Relaxed structures: MgPd on amorphous ZrO2

The learned potential PET-MAD made the oxide and the electrode by melting and quenching. DFT then relaxed the atoms toward forces of 0.1 eV/Å.

A periodic stack of oxide and electrode (Mg32O84Pd32Zr42), relaxed in r2SCAN:
190
Lattice="10.5 0 0 0 10.5 0 0 0 25.3832" pbc="T T T"
Zr 6.554 8.565 0.042
Zr 3.901 0.088 0.37
Zr 7.846 1.89 0.367
O 10.414 5.307 0.537
Zr 3.529 3.492 0.606
O 5.648 6.756 0.834
O 7.191 10.473 0.789
O 7.174 3.867 0.995
Zr 9.591 6.94 1.09
O 1.687 2.78 1.182
O 9.596 2.761 1.325
O 4.85 9.086 1.346
O 2.011 10.441 1.278
O 2.225 7.639 1.576
O 4.448 1.671 1.655
O 7.881 8.239 1.849
O 10.127 0.179 1.894
O 3.837 4.968 1.976
Zr 4.088 7.306 2.159
Zr 8.232 10.073 2.518
O 7.513 1.736 2.592
O 8.513 5.779 2.609
Zr 0.712 1.944 2.706
Zr 8.255 3.736 2.848
O 10.28 7.775 2.847
Zr 1.404 9.026 2.812
Zr 5.423 1.281 3.468
O 3.325 8.788 3.53
O 6.489 10.001 3.668
O 2.389 2.974 3.942
O 9.987 3.114 3.86
O 5.416 3.207 3.942
O 4.864 6.585 3.925
Zr 3.788 4.634 4.006
O 1.16 0.439 4.063
Zr 8.721 7.147 4.115
O 2.231 5.819 4.385
O 8.959 9.398 4.456
O 3.9 0.629 4.667
O 7.793 4.161 4.759
O 1.203 8.53 5.024
O 9.817 6.022 5.285
O 7.183 7.628 5.362
O 6.487 1.321 5.485
Zr 3.315 9.249 5.451
Zr 2.488 1.871 5.638
Zr 7.116 9.864 5.618
O 4.925 4.893 5.758
Zr 9.742 3.702 5.872
Zr 1.238 6.51 5.901
Zr 0.047 10.18 5.914
Zr 6.308 3.294 5.992
Zr 5.381 6.833 5.977
O 0.307 1.839 6.171
O 3.319 7.333 6.419
O 5.267 9.119 6.397
O 3.994 2.59 6.628
O 0.984 4.545 6.627
O 2.185 10.488 6.593
O 8.686 10.322 6.785
O 8.195 3.155 6.988
Pd 5.547 5.249 8.348
Pd 0.39 8.126 8.278
Mg 3.134 7.018 8.413
Mg 5.354 9.507 8.439
Pd 0.268 1.792 8.5
Mg 4.4 2.655 8.554
Mg 1.196 4.344 8.596
Mg 1.982 10.253 8.583
Mg 8.933 10.159 8.711
Mg 8.017 3.634 8.882
Mg 7.319 6.941 9.189
Pd 9.679 5.847 9.359
Pd 6.506 1.487 9.852
Pd 3.332 4.783 10.082
Pd 4.018 0.217 10.232
Pd 4.862 7.438 10.218
Pd 1.462 6.754 10.395
Pd 7.052 9.311 10.462
Mg 2.382 2.28 10.686
Pd 10.076 3.166 10.727
Pd 0.595 0.313 10.8
Mg 5.731 4.385 10.926
Mg 9.714 8.23 11.104
Mg 8.68 0.932 11.302
Mg 2.375 8.894 11.395
Mg 8.724 5.265 11.623
Mg 1.248 4.773 12.02
Pd 6.844 7.041 12.159
Pd 7.46 2.951 12.262
Mg 5.294 1.341 12.369
Mg 3.792 6.37 12.513
Pd 4.82 9.035 12.478
Pd 2.784 0.568 12.84
Pd 3.831 3.635 12.757
Mg 0.563 1.994 13.034
Mg 7.326 9.612 13.09
Pd 1.044 7.215 13.18
Pd 9.976 9.873 13.276
Pd 9.626 4.027 13.723
Mg 6.723 4.879 13.883
Mg 8.952 7.155 14.124
Mg 2.909 8.879 14.431
Pd 1.798 4.426 14.538
Mg 8.438 1.714 14.613
Mg 5.793 7.654 14.635
Pd 5.84 2.585 14.699
Mg 3.313 2.153 15.014
Pd 5.306 10.34 15.048
Pd 4.315 5.414 15.051
Pd 1.155 0.611 15.21
Pd 7.895 9.271 15.541
Pd 0.33 8.499 15.594
Pd 10.037 5.519 15.955
Pd 7.282 6.062 16.093
Mg 1.942 6.399 16.336
Mg 0.548 3.042 16.417
Pd 4.123 7.734 16.656
Pd 7.189 1.177 16.783
Mg 9.732 0.08 16.911
Mg 5.606 4.07 16.861
Pd 8.367 3.67 17.094
Mg 2.45 9.805 17.124
Mg 9.042 7.593 17.362
Mg 5.986 9.193 17.569
O 2.019 6.183 18.372
O 0.787 3.228 18.455
O 5.129 3.897 18.741
O 7.649 8.495 18.687
O 9.864 0.191 18.939
Zr 0.394 5.167 19.075
O 9.716 6.764 19.063
O 2.433 9.777 19.1
Zr 9.706 2.309 19.282
O 5.63 10.283 19.32
O 7.655 1.836 19.424
Zr 3.033 7.568 19.374
O 3.308 2.145 19.703
Zr 7.676 10.317 19.696
Zr 6.809 3.659 19.761
Zr 3.854 0.324 20.17
Zr 3.55 4.048 20.15
O 4.273 6.255 20.168
Zr 8.19 7.224 20.27
O 9.495 4.025 20.407
O 7.229 5.465 20.593
Zr 0.426 9.928 20.602
O 1.737 4.989 20.694
O 1.49 8.133 20.806
O 9.102 8.993 20.944
O 6.467 7.934 21.193
O 9.828 1.272 21.27
O 5.222 4.081 21.314
O 2.07 0.275 21.498
O 4.035 8.985 21.481
O 7.15 0.206 21.615
O 7.417 2.873 21.824
Zr 5.477 6.322 21.957
O 4.619 1.104 22.079
O 9.008 6.546 22.115
O 3.052 3.4 22.258
Zr 8.693 4.497 22.334
Zr 5.808 9.457 22.52
O 3.45 6.616 22.672
Zr 2.313 8.449 22.68
Zr 8.471 1.228 22.794
Zr 1.917 5.254 22.828
O 0.262 9.581 22.91
Zr 2.574 1.563 22.955
Zr 5.435 2.877 23.026
O 0.1 4.435 23.067
O 6.794 5.034 23.162
O 0.985 7.052 23.323
Zr 9.427 8.089 23.338
O 5.746 7.509 23.629
O 7.758 9.208 23.635
O 0.994 1.734 24.138
O 6.711 1.726 24.055
O 8.819 3.156 24.072
O 2.516 9.979 24.16
O 5.241 9.889 24.378
O 3.868 1.873 24.52
O 4.966 4.172 24.634
O 2.22 4.35 24.649
O 9.212 0.732 24.662
Zr 0.235 3.576 25.049
O 8.131 6.826 24.96
Zr 0.538 10.392 25.092
Zr 6.582 5.37 25.172
O 10.213 8.528 25.29

A periodic stack of oxide and electrode (Mg32O84Pd32Zr42), relaxed in r2SCAN:
190
Lattice="10.5 0 0 0 10.5 0 0 0 25.1688" pbc="T T T"
Zr 7.998 2.245 0.149
Zr 2.009 5.415 0.14
Zr 3.413 8.575 0.068
Zr 8.164 9.143 0.066
O 4.056 3.151 0.358
O 0.692 0.867 0.534
O 4.238 6.441 0.682
O 6.091 1.655 0.847
O 6.58 4.482 0.82
Zr 2.192 2.239 0.938
O 8.53 0.462 0.987
O 7.821 6.74 1.022
O 2.032 7.299 1.193
O 6.467 8.931 1.243
O 0.057 5.707 1.453
Zr 8.67 5.014 1.738
O 2.074 4.1 1.906
O 9.329 8.779 1.896
O 3.471 1.067 2.006
O 8.728 2.879 2.009
Zr 5.319 3.502 2.048
O 3.943 8.83 2.15
Zr 5.351 10.498 2.172
Zr 10.119 0.339 2.255
Zr 0.438 7.475 2.469
Zr 3.771 6.895 2.805
O 1.107 1.804 2.859
Zr 7.398 7.956 2.85
O 1.104 9.52 2.875
O 5.857 6.77 3.083
O 5.82 1.938 3.286
O 4.315 4.825 3.255
O 7.131 4.347 3.447
O 9.147 6.556 3.378
O 6.877 9.908 3.482
Zr 2.458 0.368 3.793
O 1.832 6.71 3.787
O 9.11 0.859 3.925
Zr 1.645 3.635 3.918
Zr 8.357 2.801 4.085
O 10.107 3.738 4.338
O 4.36 10.325 4.325
O 3.138 2.286 4.449
O 4.181 7.293 4.862
O 7.516 7.968 4.9
Zr 5.698 5.531 4.958
Zr 5.076 1.802 5.206
Zr 8.037 10.017 5.245
O 9.825 8.796 5.335
Zr 9.1 6.758 5.4
O 1.349 0.517 5.45
O 7.265 1.83 5.618
O 2.303 4.569 5.561
O 5.11 3.734 5.754
O 7.575 5.51 5.908
Zr 2.364 6.598 5.907
O 0.338 6.415 6.306
Zr 4.645 9.075 6.284
O 2.335 8.603 6.559
O 6.584 9.582 6.627
O 4.441 0.636 6.722
Zr 0.476 9.873 6.709
O 9.06 0.247 6.935
Mg 3.531 3.968 7.037
Mg 8.143 2.024 7.463
Pd 4.665 6.415 7.699
Mg 7.228 5.751 7.843
Mg 0.039 5.992 8.199
Mg 7.77 9.577 8.344
Mg 4.755 0.848 8.629
Mg 2.533 8.207 8.631
Pd 1.928 0.315 9.015
Pd 2.582 5.407 9.027
Pd 5.068 8.727 8.998
Pd 10.334 8.562 9.154
Pd 9.883 1.138 9.331
Mg 0.844 3.33 9.264
Mg 5.785 3.678 9.353
Pd 8.601 3.976 9.368
Pd 3.342 2.726 9.827
Pd 7.191 1.392 9.906
Pd 5.983 6.301 10.234
Mg 8.6 6.833 10.305
Pd 3.956 0.116 11.021
Mg 1.194 6.272 10.99
Pd 6.724 9.364 10.963
Mg 9.271 9.859 11.133
Pd 1.576 8.921 11.202
Mg 4.122 7.962 11.263
Mg 1.457 1.164 11.366
Mg 3.855 4.762 11.498
Mg 9.27 2.451 11.576
Mg 7.223 4.596 11.877
Pd 1.419 3.739 11.969
Mg 5.851 1.361 12.311
Pd 9.681 5.224 12.402
Pd 7.688 7.436 12.652
Pd 3.288 2.021 13.084
Mg 10.497 7.834 13.12
Pd 2.652 6.949 13.178
Pd 0.019 0.078 13.293
Pd 5.267 9.292 13.293
Mg 2.709 9.854 13.391
Pd 5.329 3.742 13.452
Mg 5.404 6.43 13.496
Pd 7.842 2.619 13.764
Mg 7.879 10.059 13.768
Mg 0.073 3.082 14.233
Mg 2.907 4.573 14.495
Mg 8.449 5.921 14.694
Pd 0.611 5.864 14.96
Pd 6.679 8.074 15.227
Pd 1.667 0.909 15.303
Pd 9.535 8.396 15.423
Pd 1.817 8.469 15.429
Pd 9.296 0.977 15.523
Pd 6.248 1.14 15.615
Pd 4.06 6.874 15.643
Mg 3.784 2.14 15.948
Mg 4.381 9.552 15.986
Pd 5.482 4.165 16.089
Mg 8.106 3.231 16.392
Pd 1.417 3.505 16.35
Mg 7.813 9.65 16.787
Mg 6.436 6.371 16.997
Mg 0.535 10.009 17.123
Mg 1.964 6.416 17.255
Zr 6.357 1.351 18.257
O 7.775 2.819 18.303
O 2.665 4.786 18.518
O 7.879 10.492 18.526
O 5.464 6.396 18.676
Zr 4.581 4.544 18.767
O 4.884 2.53 19.142
O 1.299 6.899 19.105
O 0.355 9.971 19.123
O 7.686 7.989 19.418
Zr 5.541 8.256 19.441
O 5.332 10.364 19.43
O 0.21 2.974 19.483
O 9.493 5.237 19.73
Zr 1.021 4.88 19.761
Zr 8.68 3.263 20.001
Zr 8.95 9.643 19.983
O 2.683 0.022 20.208
Zr 1.723 8.551 20.222
O 3.742 7.935 20.31
O 7.086 4.795 20.396
Zr 0.977 1.243 20.464
Zr 4.266 1.203 20.69
O 9.282 1.174 20.694
O 2.623 2.538 20.702
Zr 8.221 6.507 20.715
O 9.899 7.915 20.835
O 6.759 2.115 20.91
O 4.431 4.923 20.937
O 6.023 7.525 21.355
O 7.648 9.788 21.575
O 1.04 4.582 21.744
O 0.705 9.851 21.801
O 1.957 7.344 21.907
Zr 6.136 3.887 21.984
Zr 3.953 6.567 22.035
O 8.623 3.52 22.094
O 4.878 0.198 22.405
Zr 7.944 1.21 22.363
O 0.86 1.939 22.363
O 4.45 2.715 22.461
O 9.11 6.261 22.557
Zr 2.471 3.307 22.697
Zr 0.174 7.788 22.842
Zr 6.073 9.069 22.792
O 5.926 5.428 23.238
Zr 9.974 4.52 23.31
O 3.085 5.242 23.47
O 6.713 2.524 23.6
O 4.503 7.838 23.601
Zr 0.757 0.372 23.714
O 9.307 1.52 23.843
O 7.139 7.838 23.99
O 9.785 9.203 24.006
O 7.073 10.493 23.97
O 2.696 1.516 24.076
O 0.586 6.234 24.104
O 1.866 9.125 24.169
Zr 4.88 1.501 24.258
O 1.204 3.677 24.478
O 8.91 4.176 24.957
Zr 6.117 6.3 25.006
O 4.549 10.208 25.153

A periodic stack of oxide and electrode (Mg32O84Pd32Zr42), relaxed in r2SCAN:
190
Lattice="10.5 0 0 0 10.5 0 0 0 25.6395" pbc="T T T"
O 4.639 2.304 0.13
Zr 7.125 5.49 0.266
Zr 3.59 7.16 0.4
Zr 9.915 3.819 0.583
O 4.879 8.823 0.637
Zr 8.851 8.957 0.569
O 2.652 0.305 0.818
O 8.6 2.12 0.799
O 1.159 2.525 0.878
O 5.182 6.005 0.954
O 1.875 8.064 1.084
Zr 6.514 2.058 1.217
O 7.322 7.599 1.316
O 0.009 10.296 1.327
O 0.828 4.905 1.415
O 6.433 4.042 1.708
O 9.861 7.647 1.708
O 8.573 5.147 1.837
O 5.284 0.607 1.949
O 3.285 3.811 1.926
O 7.938 10.015 2.032
Zr 1.862 9.689 2.337
Zr 6.007 9.168 2.377
Zr 1.04 6.538 2.462
O 3.26 6.618 2.552
Zr 9.432 1.036 2.697
Zr 4.685 4.978 2.696
O 9.882 3.057 2.852
Zr 1.593 3.128 3.125
Zr 8.33 7.002 3.134
O 7.486 1.822 3.189
O 3.782 9.351 3.294
O 1.079 0.885 3.405
Zr 7.874 3.87 3.481
O 6.245 7.676 3.711
O 1.397 8.3 3.845
O 5.768 3.681 3.93
O 10.145 6.376 3.896
O 1.671 4.893 3.992
O 3.368 2.423 4.127
O 6.169 10.232 4.353
Zr 4.194 0.626 4.455
O 7.701 5.565 4.484
O 4.304 5.612 4.639
Zr 3.378 7.428 4.589
O 9.33 0.722 4.715
O 8.629 8.26 4.748
O 0.853 2.858 5.296
Zr 7.397 1.166 5.369
O 7.967 3.17 5.501
Zr 0 7.652 5.513
O 2.713 0.158 5.614
Zr 0.815 0.81 5.633
Zr 4.625 3.684 5.592
Zr 6.72 8.429 5.686
O 1.917 6.77 5.85
O 5.26 1.646 5.99
O 4.611 8.26 5.955
Zr 1.226 4.689 6.111
O 0.32 9.46 6.359
O 9.947 5.865 6.546
O 7.494 10.09 6.613
O 3.038 4.196 6.72
Zr 7.71 4.92 6.697
O 7.179 6.947 6.939
O 5.759 4.517 6.977
Mg 4.092 8.147 7.875
Mg 4.656 1.141 8.016
Mg 0.739 9.437 8.287
Mg 4.045 4.777 8.378
Mg 10.077 6.138 8.582
Mg 7.864 10.286 8.552
Mg 7.015 7.179 8.929
Mg 9.854 2.259 8.979
Pd 8.297 4.362 9.196
Pd 2.07 6.862 9.216
Pd 1.745 1.162 9.312
Pd 6.775 2.075 9.286
Pd 1.239 4.18 9.401
Pd 5.451 9.617 9.603
Pd 9.543 8.421 9.902
Pd 3.958 2.649 10.114
Pd 4.692 6.916 10.24
Mg 2.883 9.158 10.389
Mg 6.09 4.421 10.676
Pd 8.228 6.367 11.102
Mg 3.112 4.896 11.18
Pd 8.489 1.5 11.309
Mg 7.432 9.234 11.307
Mg 0.531 6.643 11.44
Mg 0.19 10.346 11.376
Mg 5.643 1.159 11.559
Mg 1.178 2.596 11.692
Pd 9.56 4.059 11.66
Pd 3.006 0.719 11.995
Pd 4.74 8.905 12.308
Mg 6.361 6.774 12.847
Pd 9.355 8.397 12.845
Pd 1.788 8.664 12.775
Pd 4.905 4.419 13.127
Mg 7.436 3.365 13.212
Pd 1.358 4.798 13.221
Mg 3.458 6.689 13.548
Mg 9.196 5.822 13.674
Pd 6.924 9.344 13.825
Mg 8.811 0.715 13.855
Pd 1.03 0.842 13.877
Mg 3.24 2.492 14.067
Pd 5.895 1.291 14.161
Mg 3.547 9.842 14.465
Mg 0.355 8.982 14.926
Mg 0.073 3.175 15.112
Pd 6.819 5.28 15.078
Pd 5.38 7.717 15.308
Pd 8.245 7.635 15.475
Pd 2.594 4.631 15.631
Pd 7.904 2.611 15.696
Pd 5.069 3.326 15.765
Pd 0.191 6.146 15.795
Pd 2.492 7.481 15.79
Mg 7.078 10.39 16.284
Pd 9.842 0.633 16.371
Pd 4.328 0.812 16.446
Mg 8.605 5.094 16.938
Mg 4.697 5.688 16.866
Mg 4.075 8.847 17.21
Mg 9.865 8.39 17.403
Mg 2.424 2.624 17.46
Pd 1.729 10.497 17.506
Mg 1.725 5.785 17.888
O 8.463 4.722 18.919
O 1.645 4.08 19.018
O 4.528 5.446 18.962
O 3.672 2.268 19.115
O 4.498 8.872 19.152
O 10.076 8.572 19.282
O 2.156 6.987 19.433
Zr 3.598 0.307 19.451
O 8.872 2.139 19.701
Zr 10.117 0.293 19.764
Zr 10.201 3.773 19.84
O 6.345 7.119 19.751
Zr 6.821 5.203 19.91
O 8.06 10.283 19.943
Zr 3.638 3.941 20.071
Zr 4.019 7.127 20.216
Zr 6.455 9.092 20.217
O 5.601 0.498 20.377
O 5.848 3.484 20.511
O 0.705 1.933 20.72
O 10.331 5.718 20.678
Zr 0.558 7.594 20.664
Zr 7.231 1.645 20.807
O 2.797 10.265 21.15
O 0.085 9.657 21.465
O 4.508 5.553 21.622
O 2.527 3.877 21.739
O 4.91 8.359 21.682
O 7.545 5.283 21.814
O 9.664 3.603 21.881
O 2.371 7.367 21.918
O 7.356 8.625 22.007
O 8.392 0.727 22.389
Zr 0.962 2.807 22.554
O 9.963 7.423 22.613
O 6.769 2.476 22.667
Zr 9.51 5.47 22.795
Zr 3.075 9.175 22.756
Zr 9.107 9.319 22.839
Zr 5.992 4.326 22.976
Zr 2.874 5.606 23.117
O 0.929 4.867 23.341
Zr 6.009 8.116 23.503
O 4.183 4.124 23.825
O 4.778 9.889 23.756
O 3.905 7.419 23.995
Zr 8.065 1.782 24.147
O 2.205 2.122 24.137
O 6.354 6.157 24.056
O 1.812 9.898 24.078
O 10.1 2.448 24.326
O 7.811 8.5 24.466
O 9.547 10.343 24.613
O 7.002 3.644 24.823
O 9.076 5.235 24.853
Zr 0.886 0.801 25.207
O 6.673 0.755 25.236
O 2.685 5.5 25.23
Zr 3.011 3.446 25.53
Zr 4.483 0.268 25.551
